Relaxed structures from a DFT study of these cases:
- an O vacancy with added N near the interface of amorphous HfO2 on amorphous In3GaZn2O8
- an O vacancy near the interface of amorphous HfO2 on amorphous In3GaZn2O8

They can include metastable forms and reference structures, such as a clean host or a free molecule. Learned potentials proposed many of the starting structures, and made any amorphous part.

A periodic cell (Ga10Hf40In30NO159Zn20, charge +1), relaxed in r2SCAN:
260
Lattice="11 0 0 0 11 0 0 0 26.6804" pbc="T T T"
O 3.008 0.183 0.345
O 4.353 5.803 0.321
In 1.691 9.305 0.265
N 4.499 0.104 0.614
Ga 0.848 4.036 0.716
O 3.44 8.258 0.72
O 10.468 5.317 0.839
Zn 4.936 1.929 1.141
In 9.534 1.978 1.095
O 0.412 7.762 1.126
O 6.994 5.347 1.406
Zn 6.876 7.449 1.396
O 7.354 9.725 1.399
O 8.842 7.39 1.558
In 9.637 9.395 1.812
O 0.523 2.635 1.941
O 1.934 5.035 1.951
O 0.716 10.201 1.973
In 3.657 6.523 2.099
In 4.757 9.543 2.052
In 1.802 0.974 2.305
In 8.859 5.326 2.321
Zn 7.213 0.389 2.369
Zn 5.911 4.122 2.381
Ga 0.754 6.441 2.395
O 9.232 0.401 2.508
O 6.44 2.267 2.459
O 3.512 2.2 2.561
O 5.373 7.649 2.748
O 9.081 3.254 2.801
O 3.083 10.405 3.186
O 2.122 7.293 3.324
Zn 3.022 3.869 3.37
O 4.621 5.045 3.439
O 10.508 5.899 3.634
O 5.779 10.725 3.596
In 1.518 9.172 3.816
Zn 4.268 0.896 3.916
O 10.254 9.085 3.922
Zn 7.681 2.453 3.994
In 10.957 3.506 4.012
O 7.898 5.654 4.242
O 0.664 1.341 4.277
In 9.936 0.138 4.558
In 5.757 6.596 4.66
In 9.217 7.378 4.7
O 1.827 3.986 4.842
O 7.259 8.12 4.86
O 7.996 0.71 4.96
In 6.626 9.951 5.385
O 3.495 1.426 5.542
O 7.021 3.107 5.693
O 9.76 3.692 5.666
O 3.858 6.921 5.734
Ga 8.052 4.67 5.868
O 1.835 9.152 5.867
In 1.53 1.293 6.255
In 2.602 5.297 6.274
O 6.295 5.51 6.349
O 4.727 9.736 6.383
O 10.7 0.078 6.531
O 9.857 7.981 6.564
Ga 3.388 8.453 6.637
Ga 4.23 0.442 6.941
Zn 5.463 3.587 6.884
In 7.612 1.453 6.994
Zn 0.289 9.19 7.02
O 7.486 10.375 7.231
O 5.556 1.579 7.44
O 3.798 4.23 7.531
O 8.78 5.361 7.454
O 0.973 5.597 7.469
In 10.54 4.033 7.696
O 2.677 0.339 7.884
O 0.837 2.337 7.942
Ga 9.106 7.102 7.954
O 9.075 2.346 8.094
Zn 6.404 6.05 8.16
O 2.955 8.092 8.428
In 10.307 0.601 8.581
O 6.34 4.061 8.79
O 7.506 7.597 8.751
O 0.496 9.77 8.889
Zn 1.397 6.727 9.006
In 7.017 9.71 9.122
O 10.376 7.05 9.288
Zn 2.08 2.04 9.405
Zn 5.417 1.332 9.464
In 2.611 9.913 9.509
In 4.332 4.451 9.586
O 4.93 10.406 9.591
O 7.287 1.192 9.71
O 9.056 10.051 9.742
In 8.013 3.367 9.775
O 10.026 4.271 9.81
O 5.312 6.398 9.773
O 3.971 2.446 9.896
O 2.654 5.659 10.202
Ga 10.493 8.81 10.286
O 10.437 1.244 10.525
In 3.745 7.347 10.742
O 1.296 7.963 10.735
O 2.282 0.52 10.754
Ga 9.776 5.935 10.793
In 6.979 7.078 11.044
O 1.638 3.02 11.187
O 7.98 5.279 11.165
O 6.581 9.096 11.152
In 8.549 0.588 11.267
O 9.137 7.685 11.34
In 10.602 3.071 11.636
O 3.485 9.178 11.584
Ga 5.104 10.149 11.576
O 8.487 2.711 11.782
Zn 0.748 0.396 11.871
In 3.546 1.956 11.953
O 4.043 4.098 12.067
In 2.031 4.854 12.087
O 10.801 9.701 12.078
O 5.417 0.914 12.214
O 10.859 5.276 12.175
O 5.234 6.825 12.462
In 1.341 8.352 12.801
Zn 8.074 4.256 12.91
O 8.031 10.682 13.018
In 9.108 8.804 13.121
O 10.786 1.51 13.161
Ga 4.969 5.157 13.215
O 2.288 6.51 13.404
O 2.589 1 13.565
O 6.393 4.16 13.747
O 5.177 9.872 13.652
O 1.204 3.91 13.929
O 10.668 7.568 13.927
Zn 5.806 8.044 13.937
O 7.657 7.643 13.982
Hf 6.352 0.427 14.194
Zn 3.366 10.38 14.344
O 9.247 4.636 14.39
Hf 0.051 5.649 14.38
Zn 9.778 0.72 14.7
Hf 1.172 2.048 14.684
O 2.239 8.784 14.698
O 5.198 1.951 15.047
O 4.32 5.314 14.968
O 8.072 0.41 15.378
Hf 3.111 6.966 15.364
O 0.475 10.945 15.373
Zn 8.294 6.717 15.505
O 4.877 7.986 15.645
O 10.421 2.424 15.673
Hf 5.825 3.912 15.716
O 1.511 5.844 15.92
O 2.466 2.412 16.21
O 5.837 10.779 16.153
O 7.494 2.805 16.321
O 6.971 5.45 16.345
O 10.014 5.982 16.253
O 3.103 10.755 16.293
Hf 9.255 3.892 16.387
Hf 1.363 9.738 16.64
Hf 4.339 1.243 16.812
O 7.642 7.955 16.999
Hf 5.808 8.941 17.158
Hf 7.786 0.925 17.292
O 4.697 3.417 17.314
O 2.51 7.831 17.297
O 10.806 8.306 17.369
O 0.112 4.106 17.596
O 9.479 10.678 17.635
Hf 0.634 6.437 17.674
Hf 1.989 3.327 17.896
O 9.223 2.063 18.239
O 8.605 4.635 18.195
O 5.941 1.282 18.292
Hf 7.064 6.018 18.312
Hf 9.031 8.802 18.302
O 5.305 7.373 18.379
O 4.497 9.887 18.505
O 7.224 10.031 18.494
O 1.286 10.661 18.461
O 3.356 1.911 18.656
O 2.193 5.17 18.728
O 0.882 2.123 19.119
Hf 10.473 0.547 19.203
O 5.982 4.82 19.345
Hf 3.61 8.125 19.314
Hf 5.237 3.004 19.404
Hf 10.016 3.665 19.397
O 10.664 5.872 19.491
O 8.34 7.175 19.452
O 1.482 7.693 19.712
Hf 2.497 0.66 20.041
O 9.985 9.465 20
Hf 5.914 10.699 20.004
O 6.804 2.417 20.503
Hf 1.529 5.76 20.627
O 4.512 1.032 20.69
O 9.789 1.921 20.68
O 8.704 4.484 20.731
O 3.637 6.592 20.672
O 2.738 9.691 20.696
O 5.12 9.02 20.864
O 0.64 0.166 20.969
O 0.475 3.993 20.989
O 4.293 3.671 21.134
Hf 9.3 6.328 21.099
Hf 0.729 9.054 21.14
O 7.35 10.654 21.362
O 2.303 1.881 21.715
O 0.112 6.942 21.874
Hf 0.293 2.153 22
Hf 7.474 3.458 21.982
O 8.034 7.592 22.049
Hf 4.387 5.459 22.212
O 6.404 5.169 22.386
O 2.272 5.579 22.516
Hf 3.947 9.09 22.519
Hf 4.172 2.105 22.592
Hf 8.276 9.505 22.582
O 1.988 8.532 22.779
O 10.3 9.343 22.77
O 8.852 5.354 23.083
O 4.359 10.974 23.06
O 6.21 2.298 23.284
O 8.902 2.612 23.272
O 4.86 7.37 23.258
O 0.363 0.782 23.617
O 4.039 3.971 23.633
O 0.433 3.32 23.74
Hf 7.245 6.587 23.773
Hf 1.354 6.836 23.788
O 7.35 8.653 24.201
O 8.67 10.868 24.227
O 3.143 1.679 24.517
Hf 9.717 4.214 24.523
Hf 10.594 10.177 24.615
Hf 7.612 1.695 24.673
O 3.687 9.188 24.834
O 10.968 5.843 24.904
O 5.744 5.777 24.982
O 2.843 6.279 24.995
O 6.193 0.198 25.128
Hf 1.182 1.956 25.094
Hf 4.195 0.063 25.177
O 0.596 8.38 25.197
O 8.059 3.503 25.519
O 8.422 6.302 25.464
Hf 3.87 4.378 25.587
Hf 4.482 7.41 25.601
O 0.687 0.165 26.041
Hf 7.438 9.826 26
O 10.607 2.911 26.159
O 2.167 3.513 26.217
O 9.425 9.186 26.23
Zn 6.764 4.703 26.287
Hf 10.084 7.083 26.32
O 6.105 8.287 26.447
O 5.255 3.233 26.46
O 8.194 0.927 26.566

A periodic cell (Ga10Hf40In30NO159Zn20, charge +1), relaxed in r2SCAN:
260
Lattice="11 0 0 0 11 0 0 0 26.6804" pbc="T T T"
N 5.291 0.11 0.005
O 4.313 5.816 0.336
In 1.716 9.247 0.332
Zn 6.046 1.738 0.724
O 3.53 8.335 0.694
Ga 0.84 4.123 0.75
O 10.48 5.413 0.908
In 9.647 1.851 0.995
O 0.349 7.829 1.167
O 6.991 5.221 1.46
Zn 6.869 7.246 1.456
O 7.364 9.719 1.517
O 8.812 7.336 1.586
In 9.648 9.351 1.843
O 0.57 2.635 1.886
In 5.02 9.505 1.883
O 0.75 10.279 1.939
In 1.957 1.039 1.965
O 1.913 5.105 1.993
Zn 5.592 3.966 2.087
In 3.652 6.547 2.137
O 3.557 2.274 2.448
In 8.862 5.253 2.377
Ga 0.726 6.501 2.449
O 9.291 0.37 2.467
O 6.406 2.194 2.575
Zn 7.34 0.316 2.702
O 3.257 10.45 2.735
O 9.152 3.191 2.77
O 5.401 7.605 2.759
O 2.119 7.424 3.264
Zn 3.001 3.837 3.37
O 4.603 5.018 3.39
O 5.756 10.624 3.609
Zn 4.348 0.986 3.702
O 10.506 5.921 3.678
In 1.655 9.362 3.693
O 10.287 9.084 3.904
Zn 7.718 2.567 3.972
In 10.992 3.396 4.003
O 0.699 1.302 4.255
O 7.914 5.612 4.273
In 9.979 0.124 4.538
In 5.79 6.498 4.626
In 9.258 7.377 4.71
O 7.998 0.669 4.871
O 1.832 3.949 4.858
O 7.286 8.056 4.868
O 3.512 1.261 5.404
In 6.627 9.87 5.396
O 7.057 3.095 5.702
O 9.783 3.657 5.655
O 3.843 6.884 5.652
O 1.894 9.303 5.74
Ga 8.086 4.659 5.897
In 1.568 1.237 6.217
In 2.61 5.273 6.274
O 6.305 5.494 6.378
O 4.768 9.668 6.408
O 10.702 0.059 6.517
Ga 3.374 8.434 6.525
O 9.918 7.962 6.577
Ga 4.253 0.399 6.857
In 7.638 1.421 6.933
Zn 5.495 3.58 6.903
Zn 0.362 9.188 6.97
O 7.52 10.354 7.209
O 5.57 1.548 7.388
O 3.813 4.209 7.531
O 8.823 5.337 7.469
O 0.998 5.552 7.49
In 10.574 3.989 7.682
O 2.738 0.335 7.876
O 0.86 2.284 7.922
Ga 9.148 7.079 7.958
O 9.074 2.318 8.081
Zn 6.361 6.073 8.181
O 2.833 8.088 8.257
In 10.329 0.579 8.559
O 7.529 7.575 8.746
O 6.334 4.077 8.806
O 0.514 9.764 8.857
Zn 1.46 6.731 8.992
In 7.035 9.699 9.108
Zn 2.144 1.952 9.348
O 10.412 7.028 9.302
Zn 5.41 1.301 9.398
In 2.654 9.816 9.495
In 4.32 4.46 9.586
O 4.962 10.37 9.594
O 7.279 1.167 9.7
O 9.07 10.024 9.734
In 8.014 3.344 9.753
O 10.04 4.241 9.803
O 5.274 6.434 9.823
O 3.998 2.438 9.891
O 2.65 5.652 10.242
Ga 10.523 8.801 10.26
O 10.44 1.204 10.513
O 2.319 0.46 10.728
O 1.345 8.015 10.713
Ga 9.795 5.908 10.789
In 7.01 7.072 11.004
In 3.754 7.214 11.088
In 8.541 0.557 11.25
O 1.659 2.966 11.193
O 7.998 5.259 11.166
O 6.649 9.103 11.177
O 9.161 7.661 11.343
In 10.609 3.034 11.582
O 3.541 9.165 11.613
Ga 5.148 10.132 11.565
Zn 0.772 0.385 11.84
O 8.493 2.685 11.763
In 3.563 1.919 11.931
O 4.062 4.08 12.081
In 2.032 4.796 12.113
O 10.812 9.694 12.08
O 5.436 0.89 12.237
O 10.868 5.241 12.185
O 5.385 6.773 12.535
In 1.349 8.351 12.792
Zn 8.055 4.212 12.895
O 8.082 10.705 13.05
O 10.818 1.511 13.146
In 9.133 8.796 13.107
O 2.574 6.592 13.215
Ga 4.992 5.108 13.251
O 2.605 0.992 13.568
O 5.209 9.856 13.686
O 6.402 4.097 13.793
O 10.714 7.51 13.887
O 1.231 3.934 13.965
Zn 5.867 8.047 13.983
O 7.719 7.704 14.075
Hf 6.362 0.422 14.208
Zn 3.379 10.365 14.329
O 9.193 4.607 14.413
Hf 10.976 5.594 14.383
Zn 9.767 0.724 14.655
Hf 1.177 2.036 14.681
O 2.232 8.772 14.696
O 4.316 5.291 14.991
O 5.193 1.93 15.088
Hf 3.138 6.976 15.339
O 8.076 0.441 15.397
O 0.468 10.947 15.377
Zn 8.284 6.705 15.56
O 10.423 2.433 15.659
O 4.89 7.975 15.673
Hf 5.811 3.894 15.757
O 1.488 5.912 15.854
O 2.457 2.379 16.225
O 5.858 10.769 16.188
O 9.996 5.955 16.268
O 3.109 10.722 16.289
O 7.475 2.803 16.377
Hf 9.243 3.865 16.422
O 6.946 5.445 16.381
Hf 1.355 9.737 16.641
Hf 4.333 1.208 16.835
O 7.632 7.941 17.047
Hf 5.808 8.937 17.195
Hf 7.779 0.915 17.312
O 4.654 3.415 17.347
O 2.516 7.822 17.311
O 10.801 8.29 17.37
O 0.129 4.111 17.598
Hf 0.639 6.422 17.663
O 9.474 10.675 17.652
Hf 2.008 3.316 17.905
O 9.235 2.069 18.247
O 8.613 4.637 18.225
O 5.933 1.28 18.316
Hf 7.059 6.012 18.344
Hf 9.034 8.801 18.321
O 5.293 7.374 18.416
O 4.483 9.895 18.527
O 7.223 10.028 18.529
O 1.284 10.66 18.467
O 3.351 1.885 18.671
O 2.183 5.177 18.735
O 0.883 2.127 19.119
Hf 10.477 0.552 19.215
Hf 3.572 8.127 19.304
Hf 5.213 2.994 19.423
Hf 10.043 3.665 19.42
O 5.976 4.807 19.373
O 10.665 5.857 19.515
O 8.334 7.178 19.483
O 1.45 7.701 19.728
O 9.989 9.472 20.002
Hf 5.911 10.71 20.033
Hf 2.495 0.647 20.059
O 6.793 2.412 20.516
Hf 1.513 5.768 20.643
O 4.504 1.037 20.714
O 9.812 1.923 20.7
O 8.715 4.481 20.748
O 3.6 6.606 20.675
O 2.721 9.675 20.705
O 5.125 9.045 20.901
O 0.635 0.165 20.998
O 0.482 3.975 21.037
O 4.257 3.682 21.141
Hf 9.287 6.343 21.123
Hf 0.692 9.059 21.17
O 7.334 10.688 21.41
O 2.291 1.896 21.702
O 0.085 6.976 21.894
Hf 7.481 3.462 21.965
Hf 0.306 2.124 22.055
O 8 7.609 22.077
Hf 4.377 5.478 22.212
O 6.398 5.157 22.388
O 2.249 5.614 22.55
Hf 3.914 9.088 22.52
Hf 4.122 2.147 22.621
Hf 8.184 9.509 22.655
O 1.948 8.551 22.792
O 10.192 9.415 22.819
O 8.853 5.39 23.075
O 4.231 10.996 23.079
O 8.924 2.579 23.243
O 4.825 7.341 23.235
O 6.196 2.257 23.293
O 0.563 0.672 23.736
O 4.084 4.034 23.66
O 0.423 3.262 23.786
Hf 7.223 6.58 23.765
Hf 1.361 6.877 23.821
O 7.206 8.647 24.26
O 8.514 10.87 24.32
O 3.116 1.842 24.48
Hf 9.75 4.244 24.505
Hf 7.606 1.748 24.622
Hf 10.49 10.242 24.706
O 3.661 9.126 24.779
O 10.931 5.93 24.907
O 5.741 5.806 24.998
O 2.816 6.283 25.044
Hf 3.866 0.071 25.143
O 5.963 0.168 25.254
Hf 1.101 1.948 25.262
O 0.579 8.526 25.268
O 8.016 3.569 25.369
O 8.38 6.297 25.488
Hf 3.881 4.348 25.637
Hf 4.478 7.394 25.581
Hf 7.307 9.788 26.122
O 10.752 0.614 26.187
O 10.567 3.177 26.184
O 2.161 3.533 26.266
Zn 6.864 4.818 26.277
O 9.284 9.152 26.27
Hf 10.016 7.095 26.375
O 2.299 0.297 26.463
O 7.875 1.149 26.633
O 5.331 3.352 26.623
O 6.089 8.215 26.585

A periodic cell (Ga10Hf40In30NO159Zn20, charge +1), relaxed in r2SCAN:
260
Lattice="11 0 0 0 11 0 0 0 26.6804" pbc="T T T"
O 7.907 0.996 0.122
N 5.072 0.184 0.246
O 4.409 5.674 0.341
In 1.719 9.217 0.277
Ga 0.933 4.098 0.734
O 3.494 8.241 0.698
O 10.564 5.392 0.924
In 9.667 1.884 0.993
Zn 5.099 2.005 1.027
O 0.426 7.78 1.143
O 7.028 5.346 1.528
Zn 6.961 7.423 1.547
O 7.474 9.611 1.483
O 8.91 7.338 1.625
In 4.96 9.518 1.823
O 0.619 2.648 1.921
In 9.681 9.376 1.856
O 0.75 10.205 1.932
In 1.879 0.975 2.047
O 2.003 5.062 1.985
In 3.719 6.507 2.108
Zn 7.286 0.466 2.174
O 3.599 2.198 2.349
In 8.942 5.261 2.365
Ga 0.786 6.456 2.426
O 9.287 0.398 2.495
O 6.411 2.315 2.528
Zn 5.989 4.159 2.588
O 9.166 3.192 2.777
O 5.395 7.649 2.785
O 3.22 10.424 2.823
Zn 3.07 3.802 3.314
O 2.174 7.349 3.286
O 5.862 10.722 3.43
O 4.614 5.052 3.52
Zn 4.344 0.885 3.744
O 10.577 5.892 3.688
In 1.65 9.264 3.728
O 10.339 9.08 3.924
Zn 7.771 2.406 3.975
In 0.025 3.414 3.995
O 0.75 1.274 4.226
O 7.947 5.633 4.251
In 9.997 0.125 4.534
In 5.79 6.622 4.696
In 9.293 7.37 4.697
O 1.903 3.899 4.823
O 7.331 8.113 4.838
O 8.05 0.69 4.952
In 6.68 9.966 5.268
O 3.553 1.341 5.392
O 7.084 3.093 5.676
O 9.827 3.654 5.652
O 3.877 6.912 5.732
O 1.908 9.242 5.786
Ga 8.116 4.648 5.856
In 1.598 1.284 6.205
In 2.645 5.261 6.235
O 4.782 9.716 6.279
O 6.344 5.503 6.352
O 10.743 0.09 6.518
O 9.927 7.981 6.565
Ga 3.417 8.466 6.589
Ga 4.295 0.427 6.828
Zn 5.522 3.592 6.862
In 7.653 1.428 6.981
Zn 0.357 9.211 6.971
O 7.469 10.354 7.184
O 5.583 1.579 7.395
O 8.845 5.354 7.431
O 3.841 4.206 7.506
O 1.029 5.572 7.451
In 10.588 4.014 7.683
O 2.763 0.346 7.816
O 0.892 2.318 7.919
Ga 9.159 7.096 7.942
O 9.109 2.335 8.089
Zn 6.441 6.052 8.159
O 2.959 8.111 8.372
In 10.366 0.601 8.568
O 7.555 7.583 8.744
O 6.372 4.066 8.784
O 0.552 9.767 8.868
Zn 1.44 6.725 8.978
In 7.055 9.702 9.089
O 10.421 7.041 9.285
Zn 5.424 1.323 9.406
Zn 2.119 2.057 9.394
In 2.676 9.934 9.466
In 4.359 4.456 9.559
O 4.96 10.398 9.578
O 7.298 1.175 9.685
O 9.097 10.043 9.716
In 8.042 3.357 9.761
O 10.056 4.265 9.803
O 5.328 6.413 9.764
O 4.006 2.454 9.899
O 2.681 5.649 10.198
Ga 10.541 8.806 10.27
O 10.457 1.234 10.521
O 2.307 0.524 10.729
O 1.333 7.941 10.744
Ga 9.803 5.931 10.789
In 3.756 7.339 10.765
In 7.003 7.078 11.033
O 6.624 9.104 11.139
In 8.561 0.574 11.246
O 1.657 3.015 11.188
O 8.005 5.277 11.164
O 9.166 7.683 11.331
In 10.617 3.062 11.628
O 3.518 9.187 11.571
Ga 5.139 10.149 11.562
O 8.501 2.703 11.769
Zn 0.776 0.396 11.865
In 3.567 1.951 11.954
O 4.049 4.091 12.092
In 2.044 4.849 12.092
O 10.829 9.696 12.071
O 5.436 0.906 12.224
O 10.872 5.266 12.182
O 5.257 6.818 12.465
In 1.348 8.338 12.809
Zn 8.087 4.245 12.905
O 8.062 10.695 13.023
In 9.122 8.802 13.11
O 10.801 1.512 13.163
Ga 4.983 5.153 13.227
O 2.314 6.506 13.415
O 2.591 1 13.57
O 5.186 9.866 13.662
O 6.41 4.158 13.759
O 1.208 3.91 13.946
O 10.673 7.555 13.93
Zn 5.811 8.04 13.946
O 7.668 7.662 13.998
Hf 6.357 0.418 14.204
O 9.241 4.634 14.407
Hf 0.043 5.634 14.392
Zn 3.368 10.376 14.353
Zn 9.761 0.735 14.686
Hf 1.169 2.046 14.699
O 2.235 8.778 14.717
O 4.332 5.311 14.985
O 5.2 1.944 15.057
O 8.069 0.398 15.395
Hf 3.108 6.953 15.378
O 0.459 10.951 15.381
Zn 8.287 6.718 15.515
O 10.41 2.433 15.695
Hf 5.835 3.899 15.726
O 4.87 7.981 15.653
O 1.494 5.85 15.946
O 2.449 2.425 16.239
O 5.828 10.775 16.173
O 7.498 2.788 16.35
O 9.998 5.973 16.281
O 3.086 10.762 16.303
Hf 9.241 3.901 16.422
O 6.993 5.425 16.367
Hf 1.341 9.743 16.645
Hf 4.335 1.244 16.825
O 7.624 7.932 17.024
Hf 5.793 8.93 17.175
Hf 7.777 0.908 17.314
O 4.723 3.401 17.33
O 2.505 7.827 17.33
O 10.79 8.294 17.377
O 0.071 4.095 17.646
Hf 0.604 6.422 17.704
O 9.473 10.671 17.659
Hf 1.945 3.309 17.936
O 5.933 1.269 18.318
O 9.179 2.031 18.342
O 8.582 4.615 18.251
Hf 7.049 6.01 18.337
Hf 9.018 8.796 18.317
O 5.28 7.365 18.393
O 4.471 9.876 18.526
O 7.21 10.015 18.5
O 1.265 10.654 18.471
O 3.343 1.907 18.672
O 2.15 5.16 18.756
O 0.845 2.098 19.151
Hf 10.442 0.527 19.26
Hf 3.552 8.113 19.291
Hf 5.23 2.997 19.422
O 5.959 4.824 19.384
Hf 9.988 3.647 19.471
O 10.625 5.848 19.549
O 8.308 7.174 19.492
O 1.419 7.687 19.731
Hf 2.492 0.615 20.029
O 9.987 9.46 19.994
Hf 5.901 10.685 20.019
O 6.767 2.4 20.564
O 4.493 0.99 20.71
Hf 1.486 5.761 20.661
O 3.587 6.592 20.655
O 2.716 9.646 20.702
O 9.794 1.915 20.802
O 8.691 4.462 20.82
O 5.128 9.024 20.91
O 0.64 0.139 21.005
O 0.493 3.963 21.037
O 4.247 3.656 21.121
Hf 9.253 6.341 21.15
Hf 0.677 9.043 21.183
O 7.354 10.674 21.357
O 2.31 1.86 21.672
O 0.057 6.979 21.918
Hf 0.364 2.111 22.053
Hf 7.459 3.404 22.055
O 7.994 7.631 22.116
Hf 4.379 5.455 22.164
O 6.395 5.133 22.414
Hf 3.917 9.069 22.523
Hf 4.145 2.099 22.605
O 2.252 5.626 22.55
Hf 8.121 9.559 22.702
O 1.941 8.546 22.798
O 10.12 9.457 22.824
O 8.845 5.387 23.139
O 4.316 10.948 23.122
O 4.8 7.319 23.248
O 6.119 2.25 23.355
O 8.703 2.64 23.531
O 4.03 4.025 23.6
O 0.55 0.657 23.732
O 0.352 3.226 23.786
Hf 7.234 6.574 23.774
Hf 1.368 6.868 23.84
O 7.146 8.635 24.294
O 3.09 1.783 24.431
O 8.393 10.896 24.405
Hf 9.709 4.211 24.588
Hf 10.423 10.271 24.706
O 3.641 9.108 24.823
O 10.94 5.908 24.916
Hf 7.319 1.927 24.998
O 5.752 5.776 24.994
O 2.823 6.26 25.077
Hf 3.853 0.056 25.178
O 0.566 8.527 25.234
Hf 1.108 1.915 25.258
O 8.376 6.328 25.53
O 5.878 0.185 25.587
Hf 3.957 4.286 25.563
Hf 4.482 7.365 25.581
O 8.13 3.596 25.772
O 5.499 3.045 26.098
Hf 7.384 9.765 26.101
O 10.745 0.616 26.194
O 10.672 3.172 26.216
O 2.264 3.462 26.273
O 9.331 9.119 26.254
Zn 6.848 4.924 26.37
Hf 10.065 7.091 26.375
O 2.261 0.282 26.469
O 6.034 8.265 26.625
